Relaxed structures: Fm-3m Pt(111) on Ibam V6Si5(110)

12 cells of Pt(111) on 2 of V6Si5(110), with [1-21] along [001]; the film is strained by +4.6% and −0.6% in the plane and −2.5% along its normal. The learned potential PET-MAD placed the film on the substrate, for up to three pairs of terminations. DFT then relaxed up to 6 Å on each side of the interface, with the rest of the substrate held and the rest of the film rigid, and the same atoms of each slab alone.

The interface (72 Pt, 40 Si and 48 V atoms), relaxed in r2SCAN+rVV10:
160
Lattice="4.7929 0 0 0 17.4639 0 0 0 40.32" pbc="T T F"
Si 2.407 5.856 7.346
Si 0.011 14.588 7.346
Si 2.384 3.506 7.712
Si 4.781 12.238 7.712
Si 4.791 0.768 8.427
Si 4.792 5.385 8.433
Si 2.394 9.5 8.427
Si 2.396 14.117 8.433
V 4.788 3.085 8.818
V 2.392 11.817 8.818
V 1.241 7.418 8.922
V 3.559 7.421 8.921
V 1.163 16.153 8.921
V 3.637 16.15 8.922
V 2.396 1.527 9.332
V 4.792 10.259 9.332
V 2.393 4.894 9.666
V 4.79 13.626 9.666
V 4.791 0.764 10.902
Si 0 8.179 10.905
V 2.395 9.496 10.902
Si 2.397 16.91 10.905
Si 1.192 3.185 10.964
Si 3.597 3.185 10.964
Si 1.2 11.917 10.964
Si 3.588 11.917 10.964
V 4.792 5.545 11.077
Si 2.398 6.834 11.064
V 2.395 14.277 11.077
Si 0.001 15.566 11.064
V 2.394 1.44 12.231
V 4.791 10.172 12.231
V 2.394 4.836 12.704
V 4.791 13.568 12.704
V 0 3.3 13.111
V 1.198 7.603 13.057
V 3.595 7.603 13.057
V 2.397 12.032 13.111
V 1.198 16.335 13.057
V 3.595 16.335 13.057
Si 0 0.96 13.304
Si 2.397 9.692 13.304
Si 0 5.588 13.775
Si 2.397 14.32 13.775
Si 2.397 2.775 14.159
Si 0 11.507 14.159
Si 2.397 0.393 14.509
Si 0 9.125 14.509
Si 2.397 6.312 14.893
Si 0 15.044 14.893
Si 0.019 2.215 15.36
Si 2.397 10.946 15.356
V 2.383 8.611 15.536
V 0.023 17.324 15.523
V 3.604 4.311 15.634
V 1.194 4.312 15.671
V 1.221 13.037 15.652
V 3.615 13.029 15.65
V 4.754 7.069 15.979
V 2.442 15.765 15.973
V 2.437 1.77 16.419
V 0.001 10.427 16.454
V 2.403 6.38 17.431
V 0.06 15.034 17.62
Si 1.275 17.377 17.599
Si 0.04 5.159 17.701
Si 1.132 8.611 17.675
Si 3.532 8.682 17.676
Si 2.462 13.812 17.694
Si 3.708 17.406 17.675
Si 2.378 3.79 17.814
V 2.447 11.12 17.831
Si 0.061 12.412 17.822
V 0.002 2.521 17.856
V 2.474 1.563 18.972
V 2.472 15.844 19.14
V 4.503 7.079 19.309
V 4.791 10.173 19.309
V 0.321 0.36 19.813
V 3.695 4.533 19.764
Si 1.792 5.96 19.829
V 2.298 8.508 19.752
V 1.306 13.212 19.823
V 3.679 13.159 19.825
V 1.205 3.351 20.043
Si 2.329 10.939 20.217
Si 0.038 15.378 20.171
Si 3.785 2.287 20.9
Pt 2.7 0.191 21.199
Pt 0.515 8.308 21.624
Pt 2.707 15.041 21.637
Pt 0.419 5.412 21.707
Pt 2.933 6.831 21.689
Pt 0.378 11.105 21.721
Pt 2.926 9.568 22.011
Pt 0.933 1.948 22.098
Pt 2.753 3.979 22.093
Pt 2.739 12.393 22.088
Pt 0.307 13.841 22.081
Pt 0.349 16.679 22.138
Pt 4.652 3.728 24.073
Pt 4.553 6.652 24.097
Pt 2.145 8.054 24.148
Pt 2.185 16.827 24.134
Pt 2.148 5.284 24.245
Pt 4.583 9.494 24.171
Pt 4.555 0.803 24.273
Pt 2.263 2.251 24.302
Pt 2.129 10.919 24.287
Pt 4.513 12.37 24.263
Pt 2.11 13.938 24.256
Pt 4.492 15.341 24.329
Pt 3.861 2.312 26.443
Pt 1.426 3.757 26.426
Pt 3.825 5.179 26.398
Pt 1.389 6.645 26.439
Pt 3.796 8.053 26.405
Pt 1.401 12.427 26.448
Pt 1.434 0.818 26.455
Pt 1.403 9.484 26.453
Pt 3.814 10.946 26.454
Pt 3.787 13.872 26.467
Pt 1.405 15.381 26.454
Pt 3.782 16.838 26.457
Pt 3.045 0.808 28.628
Pt 0.648 2.264 28.628
Pt 3.045 3.719 28.628
Pt 0.648 5.174 28.628
Pt 3.045 6.63 28.628
Pt 0.648 8.085 28.628
Pt 3.045 9.54 28.628
Pt 0.648 10.996 28.628
Pt 3.045 12.451 28.628
Pt 0.648 13.906 28.628
Pt 3.045 15.362 28.628
Pt 0.648 16.817 28.628
Pt 4.676 0.811 30.816
Pt 2.279 2.267 30.816
Pt 4.676 3.722 30.816
Pt 2.279 5.177 30.816
Pt 4.676 6.632 30.816
Pt 2.279 8.088 30.816
Pt 4.676 9.543 30.816
Pt 2.279 10.998 30.816
Pt 4.676 12.454 30.816
Pt 2.279 13.909 30.816
Pt 4.676 15.364 30.816
Pt 2.279 16.82 30.816
Pt 1.513 0.814 33.044
Pt 3.91 2.269 33.044
Pt 1.513 3.725 33.044
Pt 3.91 5.18 33.044
Pt 1.513 6.635 33.044
Pt 3.91 8.091 33.044
Pt 1.513 9.546 33.044
Pt 3.91 11.001 33.044
Pt 1.513 12.457 33.044
Pt 3.91 13.912 33.044
Pt 1.513 15.367 33.044
Pt 3.91 16.823 33.044

The slab of Ibam V6Si5(110) alone (40 Si and 48 V atoms), relaxed in r2SCAN+rVV10:
88
Lattice="4.7929 0 0 0 17.4639 0 0 0 26.88" pbc="T T F"
Si 2.407 5.856 6.959
Si 0.011 14.588 6.959
Si 2.384 3.506 7.325
Si 4.781 12.238 7.325
Si 4.791 0.768 8.04
Si 4.792 5.385 8.046
Si 2.394 9.5 8.04
Si 2.396 14.117 8.046
V 4.788 3.085 8.431
V 2.392 11.817 8.431
V 1.241 7.418 8.535
V 3.559 7.421 8.534
V 1.163 16.153 8.534
V 3.637 16.15 8.535
V 2.396 1.527 8.945
V 4.792 10.259 8.945
V 2.393 4.894 9.279
V 4.79 13.626 9.279
V 4.791 0.764 10.514
Si 0 8.179 10.518
V 2.395 9.496 10.514
Si 2.397 16.91 10.518
Si 1.192 3.185 10.577
Si 3.597 3.185 10.578
Si 1.2 11.917 10.578
Si 3.588 11.917 10.577
V 4.792 5.545 10.69
Si 2.398 6.834 10.677
V 2.395 14.277 10.69
Si 0.001 15.566 10.677
V 2.394 1.44 11.844
V 4.791 10.172 11.844
V 2.394 4.836 12.317
V 4.791 13.568 12.317
V 0 3.3 12.724
V 1.198 7.603 12.67
V 3.595 7.603 12.67
V 2.397 12.032 12.724
V 1.198 16.335 12.67
V 3.595 16.335 12.67
Si 0 0.96 12.918
Si 2.397 9.692 12.918
Si 0 5.588 13.388
Si 2.397 14.32 13.388
Si 2.397 2.775 13.772
Si 0 11.507 13.772
Si 2.397 0.393 14.122
Si 0 9.125 14.122
Si 2.397 6.312 14.506
Si 0 15.044 14.506
Si 0 2.207 14.957
Si 2.396 10.939 14.957
V 1.193 4.3 15.228
V 3.6 4.3 15.227
V 2.396 8.604 15.191
V 1.203 13.031 15.227
V 3.589 13.032 15.228
V 0 17.335 15.191
V 0 7.087 15.615
V 2.396 15.819 15.614
V 2.396 1.699 16.06
V 0 10.431 16.06
Si 4.792 5.118 17.238
V 2.395 6.306 17.153
Si 2.396 13.85 17.238
V 4.792 15.038 17.153
V 0 2.409 17.427
Si 2.396 3.713 17.357
Si 1.193 8.67 17.353
Si 3.599 8.669 17.353
V 2.396 11.141 17.427
Si 0 12.445 17.357
Si 1.202 17.402 17.353
Si 3.59 17.402 17.353
V 0 7.011 18.809
V 2.396 15.743 18.809
V 2.395 1.664 18.858
V 4.791 10.396 18.858
V 1.171 4.425 19.311
V 3.621 4.425 19.311
V 1.224 13.157 19.311
V 3.567 13.156 19.311
V 0 0.085 19.411
V 2.397 8.817 19.411
Si 2.397 6.481 19.825
Si 4.792 15.213 19.825
Si 4.791 2.368 20.005
Si 2.395 11.1 20.005

The strained slab of Fm-3m Pt(111) alone (72 Pt atoms), relaxed in r2SCAN+rVV10:
72
Lattice="4.7929 0 0 0 17.4639 0 0 0 25.6" pbc="T T F"
Pt 3.09 0.796 7.327
Pt 0.693 2.252 7.327
Pt 3.09 3.709 7.327
Pt 0.693 5.165 7.327
Pt 3.09 6.621 7.327
Pt 0.693 8.076 7.326
Pt 3.09 9.532 7.325
Pt 0.694 10.986 7.325
Pt 3.09 12.441 7.325
Pt 0.693 13.895 7.325
Pt 3.09 15.348 7.326
Pt 0.694 16.803 7.327
Pt 4.747 0.792 9.549
Pt 2.351 2.248 9.549
Pt 4.748 3.704 9.55
Pt 2.351 5.161 9.55
Pt 4.747 6.616 9.549
Pt 2.35 8.072 9.549
Pt 4.746 9.527 9.549
Pt 2.35 10.981 9.549
Pt 4.746 12.436 9.549
Pt 2.349 13.89 9.55
Pt 4.746 15.345 9.55
Pt 2.35 16.801 9.55
Pt 1.601 0.791 11.727
Pt 3.998 2.246 11.727
Pt 1.601 3.701 11.727
Pt 3.998 5.157 11.727
Pt 1.601 6.612 11.727
Pt 3.997 8.067 11.727
Pt 1.6 9.523 11.727
Pt 3.996 10.978 11.727
Pt 1.6 12.433 11.727
Pt 3.997 13.889 11.727
Pt 1.6 15.344 11.727
Pt 3.997 16.799 11.727
Pt 3.236 0.79 13.897
Pt 0.84 2.246 13.897
Pt 3.236 3.701 13.897
Pt 0.84 5.156 13.897
Pt 3.236 6.612 13.897
Pt 0.84 8.067 13.897
Pt 3.236 9.522 13.897
Pt 0.84 10.977 13.897
Pt 3.236 12.433 13.897
Pt 0.84 13.888 13.897
Pt 3.236 15.344 13.897
Pt 0.84 16.799 13.897
Pt 0.074 0.793 16.085
Pt 2.471 2.248 16.085
Pt 0.074 3.704 16.085
Pt 2.471 5.159 16.085
Pt 0.074 6.614 16.085
Pt 2.471 8.07 16.085
Pt 0.074 9.525 16.085
Pt 2.471 10.98 16.085
Pt 0.074 12.436 16.085
Pt 2.471 13.891 16.085
Pt 0.074 15.346 16.085
Pt 2.471 16.802 16.085
Pt 1.705 0.796 18.313
Pt 4.101 2.251 18.313
Pt 1.705 3.707 18.313
Pt 4.101 5.162 18.313
Pt 1.705 6.617 18.313
Pt 4.101 8.072 18.313
Pt 1.705 9.528 18.313
Pt 4.101 10.983 18.313
Pt 1.705 12.438 18.313
Pt 4.101 13.894 18.313
Pt 1.705 15.349 18.313
Pt 4.101 16.804 18.313

The interface (72 Pt, 40 Si and 48 V atoms), relaxed in r2SCAN+rVV10:
160
Lattice="4.7929 0 0 0 17.4639 0 0 0 38.4" pbc="T T F"
Si 0.001 4.029 6.606
Si 2.398 12.761 6.606
Si 0 8.625 6.754
Si 2.397 17.357 6.754
V 1.145 1.94 7.24
V 3.647 1.941 7.24
V 4.787 6.312 7.164
V 1.251 10.673 7.24
V 3.542 10.672 7.24
V 2.39 15.043 7.164
V 2.398 4.67 7.712
V 2.397 8.053 7.734
V 0.002 13.402 7.712
V 0 16.785 7.734
V 4.788 3.926 9.128
V 2.392 12.658 9.128
Si 2.395 2.611 9.207
Si 1.206 6.397 9.213
Si 3.582 6.398 9.216
Si 4.791 11.343 9.207
Si 1.186 15.13 9.216
Si 3.602 15.129 9.213
Si 0 1.211 9.319
Si 2.396 9.943 9.319
V 2.395 0.004 9.361
V 4.792 8.736 9.361
V 2.394 4.63 10.484
V 4.79 13.362 10.484
V 2.393 7.994 10.952
V 4.79 16.726 10.952
V 1.191 2.036 11.322
V 3.601 2.035 11.321
V 1.205 10.767 11.321
V 3.587 10.768 11.322
V 4.792 6.47 11.354
V 2.395 15.202 11.354
Si 4.792 4.134 11.579
Si 2.396 12.866 11.579
Si 2.397 0.024 12.025
Si 0 8.756 12.025
Si 2.397 5.943 12.408
Si 0 14.675 12.408
Si 2.397 3.561 12.758
Si 0 12.293 12.758
Si 0 0.748 13.142
Si 2.397 9.48 13.142
Si 0 5.376 13.613
Si 2.397 14.108 13.613
V 0 3.036 13.806
V 2.397 11.768 13.806
V 1.198 7.465 13.861
V 3.595 7.465 13.861
V 1.198 16.197 13.861
V 3.595 16.197 13.861
V 2.38 1.481 14.211
V 0.014 10.212 14.214
V 2.396 4.895 14.687
V 4.791 13.624 14.688
V 4.757 0.73 15.766
V 2.431 9.464 15.793
Si 1.158 3.082 15.92
Si 3.557 3.059 15.915
Si 0.058 8.247 15.941
Si 1.235 11.812 15.926
Si 3.628 11.789 15.921
Si 2.337 16.977 15.933
Si 2.414 6.927 15.998
Si 4.784 15.655 15.997
V 0.025 5.493 16.118
V 2.373 14.222 16.122
V 2.378 4.811 17.299
V 0.012 13.543 17.307
V 2.296 1.522 17.453
V 0.095 10.258 17.476
V 3.685 7.499 18.04
V 3.506 16.225 18.029
V 4.717 3.151 18.055
V 1.276 7.496 18.101
V 2.465 11.891 18.059
V 1.13 16.242 18.099
Si 4.614 0.824 18.201
Si 2.566 9.559 18.256
Si 4.778 5.422 18.67
Si 2.4 14.166 18.686
Si 2.294 3.454 19.28
Si 0.081 12.222 19.305
Pt 2.562 5.729 19.748
Si 2.733 0.319 19.799
Si 4.505 9.055 19.82
Pt 4.627 14.498 19.757
Pt 0.934 1.673 20.05
Pt 1.459 10.475 20.085
Pt 0.22 6.949 20.619
Pt 0.43 4.251 20.685
Pt 1.986 13.015 20.715
Pt 2.147 15.707 20.663
Pt 2.592 8.197 20.778
Pt 4.558 16.913 20.902
Pt 3.38 2.36 20.976
Pt 3.812 11.099 21.004
Pt 1.2 2.445 22.833
Pt 1.139 11.137 22.866
Pt 3.582 4.008 23.038
Pt 1.19 5.397 22.956
Pt 3.547 6.781 22.969
Pt 1.13 8.196 23.017
Pt 3.56 12.741 23.044
Pt 1.181 14.15 22.968
Pt 3.613 15.518 23.022
Pt 3.639 0.916 23.132
Pt 3.533 9.565 23.105
Pt 1.271 17.002 23.058
Pt 0.46 1.009 25.246
Pt 2.807 2.46 25.202
Pt 0.432 3.879 25.212
Pt 2.786 5.356 25.241
Pt 0.38 6.792 25.246
Pt 0.406 9.739 25.226
Pt 2.781 11.181 25.192
Pt 0.423 12.617 25.188
Pt 2.804 14.091 25.248
Pt 0.415 15.52 25.248
Pt 2.776 8.236 25.28
Pt 2.821 16.981 25.279
Pt 2.046 0.988 27.418
Pt 4.442 2.443 27.418
Pt 2.046 3.899 27.418
Pt 4.442 5.354 27.418
Pt 2.046 6.809 27.418
Pt 4.442 8.265 27.418
Pt 2.046 9.72 27.418
Pt 4.442 11.175 27.418
Pt 2.046 12.631 27.418
Pt 4.442 14.086 27.418
Pt 2.046 15.541 27.418
Pt 4.442 16.997 27.418
Pt 3.676 0.991 29.606
Pt 1.28 2.446 29.606
Pt 3.676 3.901 29.606
Pt 1.28 5.357 29.606
Pt 3.676 6.812 29.606
Pt 1.28 8.268 29.606
Pt 3.676 9.723 29.606
Pt 1.28 11.178 29.606
Pt 3.676 12.633 29.606
Pt 1.28 14.089 29.606
Pt 3.676 15.544 29.606
Pt 1.28 16.999 29.606
Pt 0.514 0.994 31.834
Pt 2.91 2.449 31.834
Pt 0.514 3.904 31.834
Pt 2.91 5.36 31.834
Pt 0.514 6.815 31.834
Pt 2.91 8.27 31.834
Pt 0.514 9.726 31.834
Pt 2.91 11.181 31.834
Pt 0.514 12.636 31.834
Pt 2.91 14.092 31.834
Pt 0.514 15.547 31.834
Pt 2.91 17.002 31.834

The slab of Ibam V6Si5(110) alone (40 Si and 48 V atoms), relaxed in r2SCAN+rVV10:
88
Lattice="4.7929 0 0 0 17.4639 0 0 0 26.88" pbc="T T F"
Si 0.001 4.029 6.957
Si 2.398 12.761 6.957
Si 0 8.625 7.104
Si 2.397 17.357 7.104
V 4.787 6.312 7.514
V 2.39 15.043 7.514
V 1.145 1.94 7.59
V 3.647 1.941 7.59
V 1.251 10.673 7.59
V 3.542 10.672 7.59
V 2.398 4.67 8.062
V 2.397 8.053 8.084
V 0.002 13.402 8.062
V 0 16.785 8.084
V 4.788 3.926 9.478
V 2.392 12.658 9.478
Si 2.395 2.611 9.557
Si 1.206 6.397 9.563
Si 3.582 6.398 9.566
Si 4.791 11.343 9.557
Si 1.186 15.13 9.566
Si 3.602 15.129 9.563
V 2.395 0.004 9.711
Si 0 1.211 9.669
V 4.792 8.736 9.711
Si 2.396 9.943 9.669
V 2.394 4.63 10.834
V 4.79 13.362 10.834
V 2.393 7.994 11.302
V 4.79 16.726 11.302
V 1.191 2.036 11.672
V 3.601 2.035 11.671
V 4.792 6.47 11.705
V 1.205 10.767 11.671
V 3.587 10.768 11.672
V 2.395 15.202 11.705
Si 4.792 4.134 11.929
Si 2.396 12.866 11.929
Si 2.397 0.024 12.375
Si 0 8.756 12.375
Si 2.397 5.943 12.758
Si 0 14.675 12.758
Si 2.397 3.561 13.109
Si 0 12.293 13.109
Si 0 0.748 13.492
Si 2.397 9.48 13.492
Si 0 5.376 13.963
Si 2.397 14.108 13.963
V 0 3.036 14.156
V 1.198 7.465 14.211
V 3.595 7.465 14.211
V 2.397 11.768 14.156
V 1.198 16.197 14.211
V 3.595 16.197 14.211
V 2.396 1.482 14.555
V 0 10.214 14.555
V 2.396 4.897 15.05
V 4.792 13.629 15.05
V 0 0.77 16.24
Si 0 8.219 16.215
V 2.397 9.501 16.24
Si 2.396 16.951 16.215
Si 1.188 3.136 16.31
Si 3.603 3.135 16.309
Si 1.207 11.867 16.308
Si 3.585 11.868 16.31
V 0 5.581 16.408
Si 2.397 6.886 16.384
V 2.396 14.313 16.408
Si 0 15.618 16.384
V 2.396 1.43 17.6
V 0 10.162 17.6
V 2.397 4.775 17.935
V 0 13.506 17.935
V 1.163 7.631 18.359
V 3.63 7.631 18.36
V 1.234 16.363 18.36
V 3.559 16.363 18.359
V 4.79 3.236 18.458
V 2.393 11.967 18.458
Si 0.001 0.942 18.904
Si 0 5.547 18.901
Si 2.397 9.674 18.904
Si 2.396 14.279 18.901
Si 2.386 2.81 19.601
Si 4.782 11.542 19.601
Si 2.398 0.485 19.923
Si 0.002 9.217 19.923
